Relaxed surfaces of AuClTi6O12 (C2/c)

Miller indices refer to the conventional cell with roughly a = 18.9 Å, b = 10.9 Å, c = 7.5 Å, beta = 90.0°. A slab's termination, or an adsorbate's site, needn't be the most stable one. Unless it was free, the lattice is the bulk crystal's, which may come from another functional.

A (110) slab (4 Au, 4 Cl, 48 O and 24 Ti atoms), relaxed in r2SCAN with the first 48 atoms held:
80
Lattice="7.5381 0 0 -0.0065 10.8123 0 0 0 33.8174" pbc="T T F"
Ti 4.708 7.069 12.548
Ti 0.942 3.769 12.556
Ti 4.711 3.766 12.551
Ti 0.939 7.069 12.551
O 2.826 3.373 12.783
O 6.596 3.372 12.782
O 2.824 7.466 12.776
O 6.593 7.466 12.775
O 2.832 0.009 13.039
O 6.598 0.008 13.027
O 0.941 5.42 13.3
O 4.706 5.419 13.289
O 0.943 2.056 13.546
O 4.712 2.055 13.544
O 0.939 8.774 13.553
O 4.708 8.775 13.552
Ti 2.827 1.662 13.776
Ti 6.596 1.659 13.771
Ti 2.824 9.171 13.779
Ti 6.592 9.171 13.776
O 2.829 1.485 15.578
O 6.601 1.475 15.571
O 2.824 9.354 15.581
O 6.593 9.352 15.578
Ti 2.83 0.014 16.635
Ti 6.599 0.011 16.634
Cl 5.654 4.776 16.726
O 0.945 0.011 17.091
O 4.715 0.01 17.091
Au 0 5.428 17.852
Au 3.769 5.428 17.852
O 2.83 0.034 18.613
O 6.599 0.032 18.613
Cl 1.885 6.08 18.978
Ti 0.945 0.032 19.07
Ti 4.715 0.029 19.069
O 0.946 1.503 20.126
O 4.715 1.502 20.123
O 0.937 9.381 20.132
O 4.71 9.371 20.125
Ti 0.946 1.684 21.928
Ti 4.714 1.685 21.924
Ti 0.942 9.197 21.932
Ti 4.711 9.194 21.928
O 2.83 2.081 22.152
O 6.599 2.082 22.151
O 2.826 8.801 22.159
O 6.596 8.8 22.158
O 2.736 5.409 9.097
O 6.506 5.42 9.098
Ti 0.988 5.416 9.66
Ti 4.757 5.415 9.658
Au 0.952 0.01 9.948
Au 4.722 0.01 9.948
Cl 2.837 1.312 9.902
Cl 6.599 9.519 9.89
O 4.7 6.851 10.749
O 0.933 3.985 10.758
O 4.72 3.981 10.753
O 0.949 6.85 10.753
O 2.83 5.438 22.366
O 6.595 5.439 22.356
O 0.947 0.036 22.677
O 4.717 0.034 22.669
O 0.945 3.398 22.913
O 4.714 3.398 22.911
O 0.942 7.478 22.91
O 4.711 7.478 22.908
Ti 2.831 3.801 23.134
Ti 6.599 3.802 23.129
Ti 2.827 7.077 23.133
Ti 6.597 7.075 23.13
O 2.83 4.012 24.933
O 6.598 4.014 24.928
O 2.828 6.866 24.932
O 6.596 6.865 24.928
Ti 2.782 5.439 26.031
Ti 6.551 5.439 26.03
O 1.031 5.439 26.593
O 4.801 5.439 26.594

A (100) slab (4 Au, 4 Cl, 48 O and 24 Ti atoms), relaxed in r2SCAN with the first 44 atoms held:
80
Lattice="7.5381 0 0 0 10.834 0 0 0 32.6539" pbc="T T F"
O 0.946 3.373 11.658
O 4.715 3.372 11.657
O 0.945 7.462 11.657
O 4.715 7.461 11.658
O 0.946 0.002 11.886
O 4.715 10.833 11.886
O 2.83 5.419 12.172
O 6.599 5.415 12.172
O 2.83 2.045 12.401
O 6.599 2.044 12.4
O 2.83 8.79 12.4
O 6.599 8.789 12.401
Ti 4.714 1.649 12.63
Ti 0.946 1.652 12.632
Ti 0.945 9.185 12.63
Ti 4.715 9.182 12.632
O 0.947 1.474 14.434
O 4.713 1.463 14.429
O 0.944 9.371 14.429
O 4.716 9.36 14.434
Ti 0.948 0.003 15.49
Ti 4.717 10.831 15.49
O 2.833 0.001 15.946
O 6.602 -0.001 15.946
Cl 5.66 4.116 16.707
Au 0.007 5.417 16.707
Au 3.776 5.417 16.707
Cl 1.891 6.718 16.707
O 0.949 0.001 17.468
O 4.718 -0.001 17.468
Ti 2.834 0.003 17.925
Ti 6.603 10.831 17.925
O 2.835 1.474 18.981
O 6.608 1.463 18.986
O 2.839 9.371 18.986
O 6.604 9.36 18.981
Ti 6.606 1.649 20.785
Ti 2.836 1.652 20.783
Ti 2.837 9.185 20.785
Ti 6.605 9.182 20.783
O 0.952 2.045 21.014
O 4.721 2.044 21.015
O 0.952 8.79 21.015
O 4.721 8.789 21.014
O 0.856 5.412 7.965
O 4.625 5.422 7.965
Ti 2.878 5.418 8.526
Ti 6.647 5.416 8.526
Au 2.845 0 8.823
Au 6.614 0 8.823
Cl 0.96 1.303 8.767
Cl 4.729 9.531 8.767
O 2.838 3.988 9.624
O 6.591 3.985 9.622
O 2.822 6.849 9.622
O 6.607 6.846 9.624
Ti 2.829 3.772 11.422
Ti 6.599 3.77 11.421
Ti 2.83 7.064 11.421
Ti 6.598 7.062 11.422
O 0.949 5.417 21.197
O 4.718 5.417 21.197
O 2.836 0.002 21.53
O 6.606 10.832 21.53
O 2.836 3.379 21.744
O 6.606 3.378 21.746
O 2.836 7.456 21.746
O 6.605 7.455 21.744
Ti 0.952 3.779 21.97
Ti 4.722 3.779 21.969
Ti 0.953 7.055 21.969
Ti 4.721 7.055 21.97
O 0.953 3.991 23.768
O 4.721 3.991 23.767
O 0.952 6.843 23.767
O 4.722 6.843 23.768
Ti 0.906 5.417 24.868
Ti 4.675 5.417 24.868
O 2.925 5.417 25.431
O 6.694 5.417 25.431

A (101) slab (6 Au, 6 Cl, 72 O and 36 Ti atoms), relaxed in r2SCAN with the first 48 atoms held:
120
Lattice="10.834 0 0 0 20.171 0 0 0 26.3492" pbc="T T F"
Ti 0.003 7.198 11.267
Ti 5.414 17.284 11.267
Ti 3.768 2.727 11.497
Ti 7.069 2.726 11.496
Ti 1.649 12.813 11.497
Ti 9.182 12.811 11.496
O 5.419 3.418 11.775
O 10.833 13.503 11.775
O 2.045 3.63 11.86
O 8.79 3.629 11.86
O 3.372 13.716 11.86
O 7.461 13.715 11.86
O 0.001 9.034 12.005
O 5.416 19.119 12.005
Cl 6.718 7.976 12.595
Cl 9.533 18.062 12.595
O 0.001 6.919 13.185
O 5.416 17.004 13.185
O 3.372 2.237 13.331
O 7.461 2.238 13.331
O 2.045 12.322 13.331
O 8.79 12.323 13.331
O 10.833 2.449 13.416
O 5.419 12.535 13.416
Ti 1.649 3.14 13.694
Ti 9.182 3.141 13.695
Ti 3.768 13.225 13.694
Ti 7.069 13.227 13.695
Ti 0.003 8.754 13.924
Ti 5.414 18.84 13.924
Au 5.417 7.273 14.344
O 1.474 9.733 14.319
O 9.371 9.737 14.324
Au 0 17.359 14.344
O 3.943 19.819 14.319
O 6.88 19.822 14.324
O 1.463 4.81 14.363
O 9.36 4.813 14.368
O 3.954 14.895 14.363
O 6.891 14.899 14.368
Ti 10.831 5.792 14.764
Ti 5.42 15.878 14.764
Ti 3.765 1.32 14.993
Ti 7.066 1.321 14.994
Ti 1.652 11.405 14.993
Ti 9.185 11.407 14.994
O 5.415 2.012 15.272
O 0.002 12.097 15.272
Cl 4.438 9.782 9.087
Cl 0.979 19.868 9.087
Au 0.403 1.86 9.398
Au 5.014 11.946 9.398
O 10.832 3.835 9.664
O 0.001 8.473 9.713
O 5.419 13.921 9.664
O 5.416 18.559 9.713
O 3.294 3.793 9.833
O 7.562 3.765 9.821
O 2.123 13.878 9.833
O 8.689 13.851 9.821
Ti 1.735 4.459 10.289
Ti 9.11 4.453 10.284
Ti 3.683 14.545 10.289
Ti 7.141 14.538 10.284
Ti 10.831 10.061 10.522
Ti 5.42 20.146 10.522
O 3.959 1.102 10.724
O 6.885 1.097 10.726
O 9.402 6.201 10.742
O 1.458 11.188 10.724
O 9.366 11.182 10.726
O 6.849 16.286 10.742
O 1.447 6.209 10.753
O 3.97 16.294 10.753
Au 5.52 8.906 10.909
Au 10.731 18.992 10.909
O 2.051 2.195 15.388
O 8.775 2.208 15.393
O 3.366 12.281 15.388
O 7.477 12.294 15.393
O 10.821 7.594 15.54
O 5.43 17.679 15.54
Cl 4.139 6.595 16.056
Cl 1.278 16.68 16.056
O 10.825 5.391 16.62
O 5.426 15.477 16.62
O 3.498 0.807 16.812
O 7.339 0.803 16.811
O 1.919 10.893 16.812
O 8.912 10.889 16.811
O 10.827 1.065 17.066
O 5.424 11.15 17.066
Ti 1.686 1.658 17.349
Ti 3.731 11.744 17.349
Ti 9.142 1.663 17.357
Ti 7.109 11.749 17.357
Ti 0.004 7.232 17.57
Ti 5.413 17.318 17.57
O 9.395 8.247 17.991
O 1.427 8.255 18.005
O 3.99 18.341 18.005
O 6.856 18.333 17.991
O 1.486 3.311 18.051
O 9.343 3.318 18.057
Ti 0.001 4.383 18.128
O 3.931 13.397 18.051
O 6.908 13.404 18.057
Ti 5.416 14.468 18.128
Ti 1.627 10.032 18.387
Ti 9.212 10.027 18.386
Ti 3.79 20.117 18.387
Ti 7.039 20.112 18.386
O 2.216 0.676 18.878
O 8.609 0.675 18.883
O 3.201 10.761 18.878
O 7.642 10.76 18.883
O 5.418 0.51 19.028
O 0.002 5.962 18.985
O -0.001 10.595 19.028
O 5.415 16.047 18.985

A (100) slab (8 Au, 8 Cl, 96 O and 48 Ti atoms), relaxed in r2SCAN:
160
Lattice="7.5381 0 0 0 21.6681 0 0 0 33.4148" pbc="T T F"
O 0.858 5.373 7.988
O 4.627 5.376 7.982
O 0.858 16.292 7.982
O 4.627 16.295 7.988
Ti 2.877 5.388 8.546
Ti 6.644 5.388 8.546
Ti 2.875 16.28 8.546
Ti 6.646 16.28 8.546
Cl 0.949 1.305 8.818
Cl 4.718 20.363 8.818
Au 2.833 0 8.871
Au 6.602 0 8.871
O 2.831 6.826 9.623
O 6.598 6.828 9.621
O 2.829 14.84 9.621
O 6.6 14.842 9.623
O 2.837 3.976 9.673
O 6.591 3.978 9.675
O 2.822 17.69 9.675
O 6.606 17.692 9.673
Ti 2.829 7.067 11.423
Ti 6.599 7.068 11.421
Ti 2.83 14.6 11.421
Ti 6.598 14.601 11.423
Ti 2.828 3.795 11.469
Ti 6.599 3.796 11.471
Ti 2.83 17.872 11.471
Ti 6.597 17.874 11.469
O 0.946 7.482 11.621
O 4.715 7.482 11.624
O 0.946 14.186 11.624
O 4.715 14.186 11.621
O 0.945 3.421 11.74
O 4.715 3.415 11.734
O 4.714 18.247 11.74
O 0.945 18.253 11.734
O 4.714 0.009 11.909
O 0.946 10.836 11.885
O 4.715 10.832 11.885
O 0.945 21.659 11.909
O 2.834 5.448 12.219
O 6.6 5.45 12.219
O 2.831 16.218 12.219
O 6.603 16.22 12.219
O 2.829 2.037 12.376
O 6.6 2.037 12.379
O 2.83 8.782 12.41
O 6.599 8.783 12.407
O 2.83 12.885 12.407
O 6.599 12.886 12.41
O 2.831 19.631 12.379
O 6.598 19.631 12.376
Ti 0.945 1.655 12.634
Ti 4.714 1.662 12.645
Ti 0.946 9.185 12.628
Ti 4.715 9.182 12.632
Ti 0.946 12.486 12.632
Ti 4.715 12.483 12.628
Ti 0.945 20.006 12.645
Ti 4.714 20.013 12.634
O 0.949 1.472 14.434
O 4.711 1.476 14.444
O 0.941 9.372 14.427
O 4.718 9.359 14.434
O 0.949 12.309 14.434
O 4.71 12.296 14.427
O 0.942 20.192 14.444
O 4.718 20.196 14.434
Ti 0.948 0 15.491
Ti 4.717 0 15.491
Ti 0.948 10.837 15.49
Ti 4.717 10.831 15.49
O 2.833 -0.001 15.946
O 6.602 0.001 15.946
O 2.833 10.833 15.946
O 6.602 10.835 15.946
Cl 5.66 4.177 16.707
Au 0.006 5.479 16.707
Au 3.776 5.479 16.708
Cl 1.891 6.778 16.707
Cl 5.66 14.89 16.707
Au 0.007 16.189 16.708
Au 3.775 16.189 16.707
Cl 1.891 17.491 16.707
O 0.949 -0.001 17.468
O 4.718 0.001 17.468
O 0.949 10.833 17.468
O 4.718 10.835 17.468
Ti 2.834 0 17.924
Ti 6.603 0 17.924
Ti 2.834 10.837 17.925
Ti 6.603 10.831 17.925
O 2.833 1.472 18.981
O 6.609 1.476 18.971
O 2.841 9.372 18.988
O 6.602 9.359 18.98
O 2.833 12.309 18.98
O 6.61 12.296 18.988
O 2.84 20.192 18.971
O 6.602 20.196 18.981
Ti 2.837 1.655 20.78
Ti 6.606 1.662 20.769
Ti 2.837 9.185 20.787
Ti 6.606 9.182 20.783
Ti 2.836 12.486 20.783
Ti 6.606 12.483 20.787
Ti 2.837 20.006 20.769
Ti 6.606 20.013 20.78
O 0.953 2.037 21.039
O 4.72 2.037 21.036
O 0.952 8.782 21.005
O 4.721 8.783 21.008
O 0.952 12.885 21.008
O 4.721 12.886 21.005
O 0.951 19.631 21.036
O 4.722 19.631 21.039
O 0.948 5.448 21.195
O 4.72 5.45 21.195
O 0.951 16.218 21.195
O 4.717 16.22 21.195
O 6.606 0.009 21.505
O 2.836 10.836 21.53
O 6.605 10.832 21.53
O 2.837 21.659 21.505
O 2.837 3.421 21.675
O 6.606 3.415 21.681
O 6.606 18.247 21.675
O 2.837 18.253 21.681
O 2.836 7.482 21.793
O 6.606 7.482 21.791
O 2.837 14.186 21.791
O 6.605 14.186 21.793
Ti 0.954 3.795 21.945
Ti 4.721 3.796 21.943
Ti 0.952 17.872 21.943
Ti 4.723 17.874 21.945
Ti 0.953 7.067 21.992
Ti 4.721 7.068 21.994
Ti 0.952 14.6 21.994
Ti 4.722 14.601 21.992
O 0.945 3.976 23.742
O 4.729 3.978 23.74
O 0.96 17.69 23.74
O 4.714 17.692 23.742
O 0.951 6.826 23.792
O 4.722 6.828 23.794
O 0.953 14.84 23.794
O 4.72 14.842 23.792
Au 0.949 0 24.544
Au 4.718 0 24.544
Cl 2.833 1.305 24.597
Cl 6.602 20.363 24.597
Ti 0.905 5.388 24.869
Ti 4.676 5.388 24.869
Ti 0.907 16.28 24.869
Ti 4.674 16.28 24.869
O 2.924 5.373 25.427
O 6.693 5.376 25.432
O 2.924 16.292 25.432
O 6.693 16.295 25.427
